Relaxed structures from a DFT study of Si on As's site in BAs (F-43m)

They can include metastable forms and reference structures, such as a clean host or a free molecule. Learned potentials proposed many of the starting structures, and made any amorphous part.

A periodic cell (As127B128Si, charge -1), relaxed in HSE06:
256
Lattice="-9.5425 9.5425 9.5425 9.5425 -9.5425 9.5425 9.5425 9.5425 -9.5425" pbc="T T T"
As 8.35 8.35 -8.35
B 9.542 7.157 -7.155
B 7.157 9.543 -7.157
As 8.349 5.964 -5.964
As 5.964 8.35 -5.964
B 4.771 4.771 -4.771
B 9.542 4.771 -4.77
B 7.156 7.157 -4.77
B 4.77 9.543 -4.772
As 3.578 3.579 -3.577
As 8.349 3.579 -3.577
As 13.121 3.579 -3.579
As 5.964 5.964 -3.577
As 10.735 5.964 -3.578
As 3.577 8.35 -3.578
As 8.35 8.35 -3.578
As 5.963 10.736 -3.579
B 4.772 2.387 -2.383
B 9.542 2.384 -2.385
B 14.314 2.385 -2.386
B 2.385 4.773 -2.385
B 7.155 4.77 -2.383
B 11.928 4.77 -2.386
B 4.769 7.157 -2.385
B 9.541 7.156 -2.384
B 7.155 9.543 -2.386
B 4.77 11.929 -2.386
B 2.384 14.315 -2.385
As 3.579 1.194 -1.189
As 8.347 1.195 -1.189
As 13.12 1.192 -1.193
As 1.193 3.578 -1.192
As 5.963 3.579 -1.187
As 10.734 3.579 -1.192
As 3.58 5.962 -1.189
As 8.348 5.963 -1.189
As 1.192 8.35 -1.193
As 5.964 8.349 -1.192
As 3.577 10.735 -1.193
As 1.192 13.121 -1.193
B 0.001 0.001 0.001
B 4.777 0.002 0.002
B 9.542 0 0
B 14.315 0 0
B 2.387 2.392 0.002
B 7.157 2.385 0.006
B 11.927 2.384 0
B 0 4.773 0
B 4.77 4.772 0.007
B 9.54 4.765 0.002
B 2.385 7.157 0
B 7.15 7.155 0.002
B 11.926 7.156 0.001
B 4.77 9.542 0
B 9.541 9.541 0.001
B 2.385 11.93 0
B 0 14.315 -0.001
As 3.579 -1.189 1.194
As 8.347 -1.189 1.195
As 13.12 -1.193 1.192
As 1.196 1.194 1.194
As 5.955 1.203 1.203
As 10.731 1.195 1.195
As 15.506 1.193 1.193
As -1.192 3.579 1.193
As 3.588 3.57 1.203
As 8.339 3.587 1.203
As 13.119 3.578 1.193
As 1.196 5.962 1.195
As 5.972 5.955 1.203
As 10.731 5.963 1.194
As -1.193 8.35 1.192
As 3.58 8.346 1.195
As 8.348 8.346 1.194
As 1.192 10.735 1.192
As 5.964 10.734 1.193
As 3.578 13.121 1.193
As 1.192 15.507 1.193
B 4.772 -2.383 2.387
B 9.542 -2.385 2.384
B 14.314 -2.386 2.385
B 2.387 0.002 2.392
B 7.157 0.006 2.385
B 11.927 0 2.384
B 0.002 2.387 2.387
B 4.79 2.405 2.405
B 9.536 2.385 2.385
B 14.313 2.386 2.386
B -2.386 4.771 2.386
B 2.391 4.772 2.385
B 7.137 4.752 2.405
B 11.925 4.77 2.386
B 0 7.157 2.384
B 4.77 7.151 2.385
B 9.54 7.155 2.392
B -2.387 9.543 2.385
B 2.385 9.542 2.384
B 7.155 9.54 2.386
B -0.001 11.929 2.385
B 4.771 11.928 2.386
B -2.386 14.314 2.385
B 2.385 14.315 2.386
As 3.578 -3.577 3.579
As 8.349 -3.577 3.578
As 13.121 -3.579 3.578
As 1.193 -1.192 3.578
As 5.964 -1.187 3.579
As 10.734 -1.192 3.579
As -1.192 1.193 3.578
As 3.588 1.203 3.57
As 8.339 1.203 3.587
As 13.119 1.193 3.578
As -3.579 3.578 3.578
As 1.198 3.579 3.578
Si 5.963 3.579 3.579
As 10.729 3.578 3.579
As -1.192 5.964 3.578
As 3.588 5.955 3.587
As 8.339 5.954 3.57
As 13.119 5.964 3.578
As -3.579 8.35 3.578
As 1.193 8.349 3.579
As 5.964 8.344 3.578
As -1.194 10.736 3.578
As 3.578 10.734 3.578
As 8.349 10.734 3.578
As -3.579 13.121 3.579
As 1.192 13.121 3.579
B 4.771 -4.771 4.771
B 9.542 -4.77 4.771
B 2.385 -2.385 4.773
B 7.156 -2.383 4.77
B 11.928 -2.386 4.77
B 0 0 4.772
B 4.771 0.006 4.772
B 9.54 0.002 4.765
B -2.386 2.386 4.771
B 2.391 2.386 4.772
B 7.137 2.405 4.752
B 11.925 2.386 4.77
B -4.772 4.771 4.771
B 0.002 4.771 4.77
B 4.79 4.752 4.752
B 9.536 4.772 4.772
B -2.385 7.157 4.771
B 2.387 7.155 4.765
B 7.157 7.151 4.772
B -4.771 9.543 4.772
B -0.001 9.543 4.77
B 4.772 9.54 4.77
B -2.386 11.928 4.772
B 2.385 11.928 4.771
As 8.349 -5.964 5.964
As 5.964 -3.577 5.964
As 10.735 -3.578 5.964
As 3.58 -1.189 5.962
As 8.348 -1.189 5.963
As 1.196 1.195 5.962
As 5.972 1.203 5.954
As 10.731 1.194 5.963
As -1.192 3.578 5.964
As 3.588 3.587 5.954
As 8.339 3.57 5.954
As 13.119 3.578 5.964
As -3.579 5.964 5.964
As 1.196 5.963 5.963
As 5.955 5.954 5.954
As 10.731 5.962 5.962
As -5.965 8.35 5.965
As -1.193 8.35 5.964
As 3.579 8.346 5.963
As 8.347 8.346 5.962
As -3.579 10.736 5.966
As 1.192 10.735 5.964
As 5.964 10.734 5.964
B 9.542 -7.156 7.157
B 7.156 -4.77 7.157
B 4.77 -2.385 7.157
B 9.541 -2.384 7.156
B 2.385 0 7.157
B 7.15 0.002 7.155
B 11.926 0.001 7.156
B 0.001 2.384 7.157
B 4.771 2.385 7.151
B 9.54 2.392 7.155
B -2.385 4.771 7.156
B 2.387 4.765 7.155
B 7.157 4.772 7.15
B -4.77 7.157 7.157
B 0.001 7.156 7.156
B 4.777 7.155 7.155
B 9.542 7.157 7.157
B -7.156 9.544 7.159
B -2.385 9.543 7.158
B 2.386 9.541 7.156
B 7.158 9.542 7.157
As 8.35 -8.35 8.35
As 5.964 -5.964 8.35
As 3.577 -3.578 8.35
As 8.349 -3.578 8.35
As 1.192 -1.193 8.35
As 5.964 -1.192 8.349
As -1.193 1.192 8.35
As 3.58 1.195 8.346
As 8.348 1.194 8.346
As -3.579 3.578 8.35
As 1.193 3.579 8.349
As 5.964 3.579 8.344
As -5.965 5.965 8.35
As -1.193 5.964 8.35
As 3.579 5.963 8.346
As 8.347 5.962 8.346
As -8.35 8.35 8.35
As 1.192 8.35 8.35
As 5.963 8.349 8.349
As -3.579 8.35 8.35
B 7.157 -7.156 9.543
B 4.77 -4.772 9.543
B 7.155 -2.386 9.543
B 4.769 0 9.542
B 9.541 0.002 9.541
B -2.386 2.385 9.543
B 2.385 2.384 9.541
B 7.155 2.387 9.54
B -4.771 4.772 9.543
B -0.001 4.77 9.543
B 4.772 4.77 9.54
B -7.156 7.159 9.544
B -2.385 7.158 9.543
B 2.387 7.155 9.541
B 7.158 7.157 9.542
As 5.964 -3.579 10.736
As 3.577 -1.193 10.735
As 1.193 1.192 10.735
As 5.964 1.193 10.734
As -1.194 3.578 10.736
As 3.578 3.578 10.734
As 8.349 3.579 10.734
As -3.579 5.966 10.736
As 1.192 5.964 10.735
As 5.964 5.964 10.734
B 4.77 -2.386 11.929
B 2.385 0 11.929
B -0.001 2.385 11.928
B 4.771 2.386 11.928
B -2.386 4.772 11.928
B 2.386 4.771 11.927
As 1.192 -1.193 13.12
As 3.578 1.193 13.121
As -3.579 3.579 13.121
As 1.192 3.578 13.121
B 2.384 -2.386 14.315
B 0 -0.001 14.315
B -2.386 2.385 14.314
B 2.385 2.386 14.315
As 1.192 1.192 15.507

A periodic cell (As127B128Si, charge -1), relaxed in DD-r2SCAN (10.7% exact exchange):
256
Lattice="-9.5469 9.5469 9.5469 9.5469 -9.5469 9.5469 9.5469 9.5469 -9.5469" pbc="T T T"
As 8.354 8.353 -8.354
B 9.546 7.16 -7.158
B 7.16 9.547 -7.16
As 8.353 5.966 -5.966
As 5.966 8.354 -5.967
B 4.773 4.773 -4.773
B 9.546 4.773 -4.772
B 7.159 7.16 -4.772
B 4.772 9.547 -4.774
As 3.58 3.58 -3.578
As 8.353 3.58 -3.578
As 13.127 3.58 -3.58
As 5.966 5.966 -3.578
As 10.74 5.967 -3.579
As 3.579 8.353 -3.58
As 8.353 8.354 -3.579
As 5.966 10.741 -3.58
B 4.774 2.388 -2.384
B 9.546 2.385 -2.386
B 14.32 2.386 -2.387
B 2.386 4.775 -2.386
B 7.159 4.772 -2.384
B 11.933 4.772 -2.387
B 4.772 7.16 -2.386
B 9.545 7.159 -2.385
B 7.158 9.547 -2.387
B 4.772 11.934 -2.387
B 2.385 14.322 -2.386
As 3.581 1.194 -1.189
As 8.351 1.195 -1.19
As 13.126 1.193 -1.193
As 1.193 3.58 -1.193
As 5.966 3.58 -1.187
As 10.739 3.581 -1.193
As 3.582 5.965 -1.19
As 8.352 5.966 -1.189
As 1.193 8.354 -1.193
As 5.967 8.353 -1.193
As 3.579 10.74 -1.193
As 1.192 13.127 -1.194
B 0.001 0.001 0.002
B 4.779 0.002 0.002
B 9.546 0 0
B 14.321 0 0
B 2.388 2.393 0.002
B 7.16 2.386 0.007
B 11.932 2.385 0
B 0 4.775 0
B 4.773 4.774 0.007
B 9.544 4.767 0.002
B 2.386 7.16 0
B 7.153 7.158 0.002
B 11.931 7.159 0.002
B 4.772 9.546 0
B 9.545 9.545 0.002
B 2.386 11.935 0
B -0.001 14.322 -0.001
As 3.581 -1.19 1.195
As 8.351 -1.19 1.196
As 13.126 -1.193 1.193
As 1.196 1.194 1.195
As 5.957 1.203 1.203
As 10.736 1.195 1.196
As 15.513 1.194 1.194
As -1.192 3.58 1.194
As 3.589 3.571 1.203
As 8.343 3.589 1.203
As 13.125 3.58 1.194
As 1.196 5.965 1.196
As 5.975 5.957 1.203
As 10.736 5.966 1.195
As 8.352 8.35 1.195
As -1.194 8.353 1.193
As 3.582 8.35 1.196
As 1.193 10.74 1.193
As 5.966 10.739 1.194
As 3.58 13.127 1.194
As 1.193 15.514 1.193
B 4.774 -2.384 2.388
B 9.546 -2.386 2.386
B 14.32 -2.387 2.386
B 2.388 0.002 2.393
B 7.16 0.007 2.387
B 11.932 0 2.386
B 0.002 2.388 2.388
B 4.794 2.407 2.408
B 9.54 2.386 2.387
B 14.319 2.387 2.387
B -2.387 4.773 2.387
B 2.393 4.774 2.387
B 7.139 4.753 2.408
B 11.931 4.772 2.388
B 0 7.16 2.386
B 4.773 7.154 2.387
B 9.544 7.158 2.393
B -2.388 9.547 2.386
B 2.386 9.546 2.386
B 7.159 9.544 2.388
B -0.001 11.934 2.386
B 4.773 11.933 2.387
B -2.387 14.32 2.387
B 2.386 14.321 2.387
As 3.58 -3.578 3.58
As 8.353 -3.578 3.58
As 13.127 -3.581 3.58
As 1.193 -1.193 3.58
As 5.966 -1.188 3.58
As 10.739 -1.193 3.581
As -1.192 1.194 3.58
As 3.589 1.203 3.572
As 8.343 1.203 3.589
As 13.125 1.194 3.58
As -3.581 3.58 3.58
As 1.199 3.58 3.58
Si 5.966 3.58 3.58
As 10.734 3.58 3.58
As -1.192 5.966 3.58
As 3.589 5.957 3.589
As 8.343 5.957 3.572
As 13.125 5.966 3.58
As 5.966 8.348 3.58
As -3.581 8.354 3.58
As 1.193 8.353 3.581
As -1.194 10.741 3.58
As 3.58 10.739 3.58
As 8.353 10.739 3.58
As -3.581 13.127 3.58
As 1.193 13.127 3.58
B 4.773 -4.773 4.774
B 9.546 -4.773 4.773
B 2.386 -2.386 4.775
B 7.159 -2.384 4.773
B 11.933 -2.387 4.772
B 0 0 4.775
B 4.773 0.007 4.774
B 9.544 0.002 4.767
B -2.387 2.387 4.774
B 2.393 2.386 4.774
B 7.139 2.407 4.753
B 11.931 2.388 4.773
B -4.774 4.773 4.774
B 0.002 4.772 4.773
B 4.793 4.753 4.753
B 9.54 4.774 4.774
B -2.387 7.16 4.773
B 2.388 7.158 4.767
B 7.16 7.154 4.774
B -4.774 9.547 4.775
B -0.001 9.547 4.772
B 4.774 9.544 4.773
B -2.387 11.934 4.774
B 2.386 11.933 4.773
As 8.353 -5.967 5.967
As 5.966 -3.578 5.967
As 10.74 -3.58 5.967
As 3.582 -1.19 5.965
As 8.352 -1.19 5.966
As 1.196 1.195 5.965
As 5.975 1.203 5.957
As 10.736 1.194 5.966
As -1.192 3.58 5.967
As 3.589 3.589 5.957
As 8.343 3.571 5.957
As 13.125 3.58 5.967
As -3.581 5.966 5.967
As 1.196 5.966 5.966
As 5.957 5.957 5.957
As 10.736 5.965 5.965
As 3.581 8.35 5.966
As -5.968 8.353 5.968
As -1.193 8.354 5.967
As 8.351 8.35 5.965
As -3.581 10.741 5.969
As 1.193 10.74 5.967
As 5.966 10.739 5.967
B 9.546 -7.159 7.16
B 7.159 -4.773 7.16
B 4.772 -2.386 7.161
B 9.545 -2.385 7.159
B 2.386 0 7.161
B 7.153 0.002 7.159
B 11.931 0.001 7.159
B 0 2.385 7.161
B 4.773 2.386 7.154
B 9.544 2.393 7.159
B -2.387 4.773 7.16
B 2.388 4.767 7.159
B 7.16 4.774 7.154
B -4.773 7.16 7.16
B 0.001 7.159 7.159
B 4.779 7.158 7.159
B 9.546 7.16 7.161
B -7.159 9.548 7.162
B -2.386 9.547 7.161
B 2.388 9.545 7.159
B 7.161 9.546 7.161
As 5.966 3.58 8.348
As 8.354 -8.354 8.354
As 5.966 -5.967 8.354
As 3.579 -3.58 8.354
As 8.353 -3.58 8.354
As 1.193 -1.193 8.354
As 5.967 -1.193 8.353
As -1.194 1.193 8.354
As 3.582 1.195 8.35
As 8.352 1.194 8.35
As -3.581 3.58 8.354
As 1.193 3.581 8.353
As -5.968 5.967 8.354
As -1.193 5.967 8.354
As 3.581 5.966 8.35
As 8.351 5.965 8.35
As -8.354 8.354 8.354
As -3.581 8.354 8.354
As 1.193 8.353 8.354
As 5.966 8.353 8.353
B 7.16 -7.16 9.548
B 4.772 -4.774 9.548
B 7.158 -2.387 9.547
B 4.772 0 9.546
B 9.545 0.001 9.546
B -2.388 2.386 9.548
B 2.386 2.385 9.546
B 7.159 2.388 9.545
B -4.774 4.774 9.548
B -0.001 4.772 9.547
B 4.774 4.773 9.545
B -7.159 7.162 9.549
B -2.386 7.161 9.547
B 2.388 7.159 9.545
B 7.161 7.16 9.546
As 5.966 -3.581 10.741
As 3.579 -1.193 10.74
As 1.193 1.193 10.74
As 5.966 1.194 10.739
As -1.194 3.58 10.741
As 3.58 3.58 10.739
As 8.353 3.58 10.739
As -3.581 5.968 10.741
As 1.193 5.967 10.74
As 5.966 5.966 10.739
B 4.772 -2.387 11.934
B 2.386 0 11.935
B -0.001 2.386 11.934
B 4.773 2.387 11.934
B -2.387 4.774 11.934
B 2.386 4.773 11.933
As 1.192 -1.194 13.127
As 3.58 1.194 13.127
As -3.581 3.58 13.127
As 1.193 3.58 13.127
B 2.385 -2.387 14.322
B -0.001 -0.001 14.322
B -2.387 2.386 14.321
B 2.386 2.387 14.322
As 1.193 1.193 15.515

A periodic cell (As127B128Si, charge -1), relaxed in r2SCAN:
256
Lattice="-9.5691 9.5691 9.5691 9.5691 -9.5691 9.5691 9.5691 9.5691 -9.5691" pbc="T T T"
As 8.373 8.373 -8.373
B 9.568 7.177 -7.175
B 7.177 9.569 -7.176
As 8.372 5.98 -5.98
As 5.98 8.373 -5.98
B 4.784 4.784 -4.784
B 9.568 4.784 -4.783
B 7.176 7.176 -4.783
B 4.783 9.569 -4.785
As 3.588 3.588 -3.586
As 8.372 3.588 -3.586
As 13.157 3.588 -3.589
As 5.98 5.98 -3.586
As 10.765 5.981 -3.588
As 3.587 8.373 -3.588
As 8.373 8.373 -3.588
As 5.98 10.766 -3.589
B 4.785 2.393 -2.389
B 9.569 2.391 -2.391
B 14.353 2.391 -2.392
B 2.392 4.786 -2.391
B 7.175 4.784 -2.389
B 11.961 4.783 -2.392
B 4.783 7.177 -2.391
B 9.567 7.175 -2.39
B 7.175 9.569 -2.392
B 4.783 11.962 -2.392
B 2.391 14.355 -2.392
As 3.589 1.197 -1.192
As 8.37 1.198 -1.192
As 13.157 1.196 -1.196
As 1.196 3.588 -1.195
As 5.98 3.588 -1.19
As 10.764 3.589 -1.195
As 3.59 5.979 -1.192
As 8.371 5.98 -1.192
As 1.195 8.373 -1.196
As 5.981 8.372 -1.195
As 3.587 10.765 -1.196
As 1.195 13.157 -1.196
B 0.001 0.001 0.002
B 4.79 0.002 0.002
B 9.569 0 0
B 14.354 0 0
B 2.394 2.399 0.002
B 7.177 2.392 0.007
B 11.96 2.391 0
B 0 4.786 0
B 4.784 4.785 0.007
B 9.567 4.778 0.002
B 2.392 7.177 0
B 7.17 7.175 0.002
B 11.959 7.175 0.002
B 4.783 9.568 0
B 9.567 9.567 0.002
B 2.392 11.963 0
B -0.001 14.355 -0.001
As 3.589 -1.193 1.197
As 8.37 -1.193 1.199
As 13.157 -1.196 1.196
As 1.199 1.197 1.197
As 5.971 1.206 1.206
As 10.761 1.198 1.199
As 15.549 1.197 1.197
As -1.195 3.588 1.197
As 3.598 3.579 1.206
As 8.362 3.597 1.206
As 13.155 3.588 1.197
As 1.199 5.979 1.199
As 5.989 5.971 1.206
As 10.761 5.98 1.197
As -1.196 8.373 1.196
As 3.59 8.369 1.199
As 8.371 8.369 1.197
As 1.196 10.765 1.196
As 5.98 10.764 1.197
As 3.588 13.158 1.197
As 1.195 15.55 1.196
B 4.785 -2.39 2.394
B 9.569 -2.391 2.391
B 14.353 -2.393 2.392
B 2.394 0.002 2.399
B 7.177 0.007 2.392
B 11.96 0 2.391
B 0.002 2.393 2.394
B 4.806 2.414 2.415
B 9.562 2.392 2.392
B 14.353 2.392 2.393
B -2.392 4.784 2.393
B 2.398 4.785 2.392
B 7.154 4.763 2.414
B 11.958 4.784 2.394
B 0 7.177 2.391
B 4.784 7.17 2.392
B 9.567 7.175 2.399
B -2.393 9.569 2.392
B 2.392 9.568 2.391
B 7.175 9.567 2.394
B -0.001 11.962 2.392
B 4.784 11.961 2.393
B -2.393 14.353 2.392
B 2.392 14.354 2.393
As 3.588 -3.587 3.589
As 8.372 -3.587 3.589
As 13.157 -3.589 3.589
As 1.196 -1.196 3.588
As 5.98 -1.19 3.589
As 10.764 -1.196 3.589
As -1.195 1.197 3.589
As 3.598 1.206 3.58
As 8.362 1.206 3.598
As 13.155 1.197 3.589
As -3.589 3.588 3.589
As 1.201 3.588 3.589
Si 5.98 3.588 3.589
As 10.759 3.588 3.589
As -1.195 5.98 3.589
As 3.598 5.971 3.598
As 8.362 5.971 3.58
As 13.155 5.98 3.589
As -3.589 8.373 3.589
As 1.196 8.372 3.589
As 5.98 8.367 3.589
As -1.197 10.766 3.589
As 3.588 10.764 3.589
As 8.372 10.764 3.589
As -3.589 13.158 3.589
As 1.196 13.158 3.589
B 4.784 -4.784 4.785
B 9.568 -4.784 4.784
B 2.392 -2.391 4.786
B 7.175 -2.39 4.784
B 11.961 -2.392 4.783
B 0 0 4.786
B 4.784 0.007 4.785
B 9.567 0.002 4.778
B -2.392 2.392 4.785
B 2.398 2.392 4.785
B 7.154 2.414 4.763
B 11.958 2.393 4.784
B -4.786 4.784 4.785
B 0.002 4.784 4.784
B 4.806 4.763 4.763
B 9.562 4.785 4.785
B -2.392 7.176 4.784
B 2.394 7.175 4.778
B 7.177 7.17 4.785
B -4.785 9.569 4.786
B -0.001 9.569 4.783
B 4.785 9.567 4.784
B -2.393 11.962 4.785
B 2.392 11.961 4.784
As 8.372 -5.981 5.981
As 5.98 -3.587 5.981
As 10.765 -3.588 5.981
As 3.59 -1.193 5.979
As 8.371 -1.193 5.98
As 1.199 1.198 5.979
As 5.989 1.206 5.971
As 10.761 1.197 5.98
As -1.195 3.588 5.981
As 3.598 3.597 5.971
As 8.362 3.579 5.971
As 13.155 3.588 5.981
As -3.589 5.98 5.981
As 1.199 5.98 5.98
As 5.971 5.971 5.971
As 10.761 5.979 5.979
As -5.982 8.373 5.982
As -1.196 8.373 5.981
As 3.589 8.369 5.98
As 8.37 8.369 5.979
As -3.589 10.766 5.983
As 1.195 10.765 5.981
As 5.98 10.764 5.981
B 9.568 -7.175 7.177
B 7.176 -4.784 7.177
B 4.783 -2.391 7.177
B 9.567 -2.391 7.176
B 2.392 0 7.177
B 7.17 0.002 7.175
B 11.959 0.001 7.176
B 0 2.391 7.177
B 4.784 2.392 7.17
B 9.567 2.399 7.175
B -2.392 4.784 7.177
B 2.394 4.778 7.175
B 7.177 4.785 7.17
B -4.784 7.177 7.177
B 0.001 7.175 7.176
B 4.79 7.175 7.175
B 9.569 7.177 7.177
B -7.176 9.571 7.179
B -2.392 9.569 7.178
B 2.393 9.567 7.176
B 7.178 9.568 7.177
As 8.373 -8.373 8.373
As 5.98 -5.981 8.373
As 3.587 -3.588 8.373
As 8.373 -3.588 8.373
As 1.196 -1.196 8.373
As 5.981 -1.196 8.373
As -1.196 1.196 8.373
As 3.59 1.198 8.37
As 8.371 1.197 8.37
As -3.589 3.588 8.373
As 1.196 3.589 8.373
As 5.98 3.588 8.367
As -5.982 5.981 8.373
As -1.196 5.981 8.373
As 3.589 5.98 8.37
As 8.37 5.979 8.37
As -8.374 8.373 8.373
As -3.59 8.373 8.374
As 1.196 8.373 8.373
As 5.98 8.372 8.373
B 7.177 -7.176 9.57
B 4.783 -4.785 9.57
B 7.175 -2.392 9.57
B 4.783 0 9.568
B 9.567 0.001 9.568
B -2.393 2.391 9.57
B 2.392 2.391 9.568
B 7.175 2.393 9.567
B -4.785 4.785 9.57
B -0.001 4.783 9.57
B 4.785 4.784 9.567
B -7.176 7.179 9.571
B -2.392 7.178 9.569
B 2.393 7.175 9.568
B 7.177 7.177 9.568
As 5.98 -3.589 10.766
As 3.587 -1.196 10.765
As 1.196 1.196 10.765
As 5.98 1.197 10.764
As -1.197 3.588 10.766
As 3.588 3.588 10.764
As 8.372 3.588 10.764
As -3.589 5.982 10.766
As 1.195 5.981 10.765
As 5.98 5.98 10.764
B 4.783 -2.393 11.962
B 2.392 0 11.963
B -0.001 2.391 11.962
B 4.784 2.392 11.961
B -2.393 4.785 11.962
B 2.392 4.784 11.961
As 1.195 -1.197 13.157
As 3.588 1.197 13.158
As -3.589 3.588 13.158
As 1.196 3.588 13.158
B 2.391 -2.392 14.355
B -0.001 -0.001 14.355
B -2.393 2.392 14.354
B 2.392 2.393 14.355
As 1.195 1.196 15.551
